Relaxed point defects in MgO (Fm-3m)

Each is one defect in a periodic cell, named by the atoms that it adds and removes. Nearby atoms may have rearranged, and its site needn't be the most stable one. Unless it was free, the lattice is the bulk crystal's, which may come from another functional.

One O vacancy (Mg80O79, charge +1, atomic moments summing to 0.3 μB), relaxed in r2SCAN:
159
Lattice="-4.2045 8.409 8.409 -8.409 8.409 -4.2045 -4.2045 -8.409 8.409" pbc="T T T"
O -4.202 4.202 -2.099
Mg -8.417 6.291 -2.103
O -6.307 6.287 -2.102
O -8.389 8.429 -2.101
Mg -0.002 -0.001 0.001
O -4.209 2.103 0.002
Mg -2.119 2.102 -0.007
Mg -8.41 4.203 -0.004
O -6.31 4.202 0.002
Mg -4.209 4.203 0.002
O -8.405 6.31 -0.004
Mg -6.307 6.291 0.008
O -10.506 8.412 -0.004
Mg -8.408 8.408 0.001
Mg -6.309 0 2.103
O -4.21 -0.001 2.104
Mg -2.118 -0.008 2.102
O -10.512 2.102 2.084
Mg -8.402 2.102 2.086
O -6.313 2.102 2.107
Mg -4.213 2.102 2.102
O -2.121 2.103 2.103
Mg -10.511 4.213 2.086
O -8.414 4.202 2.104
Mg -6.309 4.205 2.103
O -4.21 4.207 2.104
O -10.509 6.304 2.104
Mg -8.409 6.307 2.102
O -6.309 6.31 2.101
Mg -10.509 8.409 2.102
O -8.403 8.412 2.1
Mg -6.307 8.401 2.118
O -10.505 10.511 2.098
Mg -8.416 10.511 2.118
Mg -10.509 12.613 2.102
Mg -10.512 2.102 4.097
Mg -6.307 -2.102 4.206
O -4.205 -2.102 4.204
Mg -2.102 -2.102 4.203
O -10.512 0.02 4.225
Mg -8.41 -0.001 4.203
O -6.313 0.003 4.209
Mg -4.205 -0.002 4.205
O -12.593 2.102 4.227
O -8.431 2.102 4.225
Mg -6.294 2.102 4.197
O -4.205 2.102 4.204
Mg -2.115 2.102 4.212
O -10.512 4.185 4.225
Mg -8.41 4.206 4.203
O -6.313 4.202 4.209
Mg -4.205 4.206 4.205
O -12.61 6.304 4.208
Mg -10.511 6.323 4.196
O -8.413 6.304 4.208
Mg -6.307 6.306 4.206
O -4.205 6.307 4.205
Mg -12.609 8.411 4.203
O -10.508 8.412 4.203
Mg -8.408 8.411 4.208
O -6.306 8.407 4.21
O -12.609 10.511 4.202
Mg -10.509 10.511 4.206
O -8.407 10.511 4.209
Mg -12.609 12.611 4.203
O -10.508 12.61 4.203
O -12.61 14.719 4.208
Mg -6.306 -4.204 6.309
O -4.2 -4.207 6.312
Mg -8.401 -2.118 6.307
O -6.309 -2.099 6.309
Mg -4.203 -2.103 6.306
Mg -10.512 -0.108 6.307
O -8.43 0.02 6.306
Mg -6.291 -0.008 6.307
O -4.199 -0.002 6.306
Mg -12.72 2.102 6.307
Mg -8.302 2.102 6.307
O -6.288 2.102 6.306
Mg -4.196 2.102 6.307
O -12.593 4.185 6.307
O -8.429 4.185 6.306
Mg -6.291 4.213 6.307
O -4.199 4.206 6.306
Mg -10.512 4.313 6.307
Mg -12.622 6.323 6.306
O -10.511 6.326 6.307
Mg -8.401 6.323 6.307
O -6.309 6.304 6.309
Mg -4.203 6.307 6.306
O -12.616 8.412 6.303
Mg -10.511 8.418 6.307
O -8.407 8.412 6.31
Mg -6.306 8.409 6.309
Mg -12.611 10.511 6.305
O -10.511 10.511 6.307
Mg -8.411 10.512 6.308
O -12.616 12.611 6.303
Mg -10.511 12.604 6.307
O -6.304 -4.207 8.414
Mg -4.206 -4.203 8.41
O -8.413 -2.099 8.405
Mg -6.307 -2.102 8.409
O -10.51 0.02 8.388
Mg -8.408 -0.001 8.408
O -6.309 0.003 8.403
O -12.592 2.103 8.389
O -8.429 2.103 8.387
Mg -6.291 2.102 8.416
O -14.71 4.202 8.405
Mg -12.613 4.206 8.41
O -10.51 4.185 8.389
Mg -8.408 4.206 8.408
O -6.309 4.201 8.403
O -12.61 6.304 8.405
Mg -10.512 6.323 8.417
O -8.413 6.304 8.405
Mg -6.307 6.307 8.409
Mg -12.615 8.411 8.405
O -10.514 8.412 8.411
Mg -8.413 8.411 8.41
O -6.304 8.412 8.414
O -12.615 10.512 8.404
Mg -10.513 10.512 8.407
Mg -10.511 2.102 8.516
Mg -6.323 -4.196 10.511
Mg -8.41 -2.102 10.511
O -6.305 -2.105 10.509
O -8.413 0.003 10.506
Mg -6.308 0 10.509
O -10.511 2.102 10.529
Mg -8.401 2.102 10.524
O -6.311 2.102 10.505
O -12.608 4.202 10.508
Mg -10.511 4.213 10.527
O -8.413 4.202 10.505
Mg -6.308 4.205 10.509
O -14.713 6.31 10.513
Mg -12.613 6.307 10.511
O -10.513 6.304 10.509
Mg -8.41 6.307 10.511
O -6.305 6.31 10.509
Mg -14.716 8.401 10.495
O -12.619 8.412 10.513
Mg -6.307 -2.102 12.612
Mg -8.409 -0.002 12.614
O -6.308 -0.002 12.608
Mg -10.512 2.102 12.622
O -8.409 2.102 12.613
Mg -6.306 2.102 12.605
Mg -12.612 4.202 12.617
O -10.51 4.206 12.619
Mg -8.409 4.206 12.613
O -6.308 4.206 12.608
Mg -14.715 6.291 12.605
O -12.617 6.31 12.617
O -8.405 0.003 14.721
O -10.506 2.102 14.722
Mg -8.417 2.102 14.703
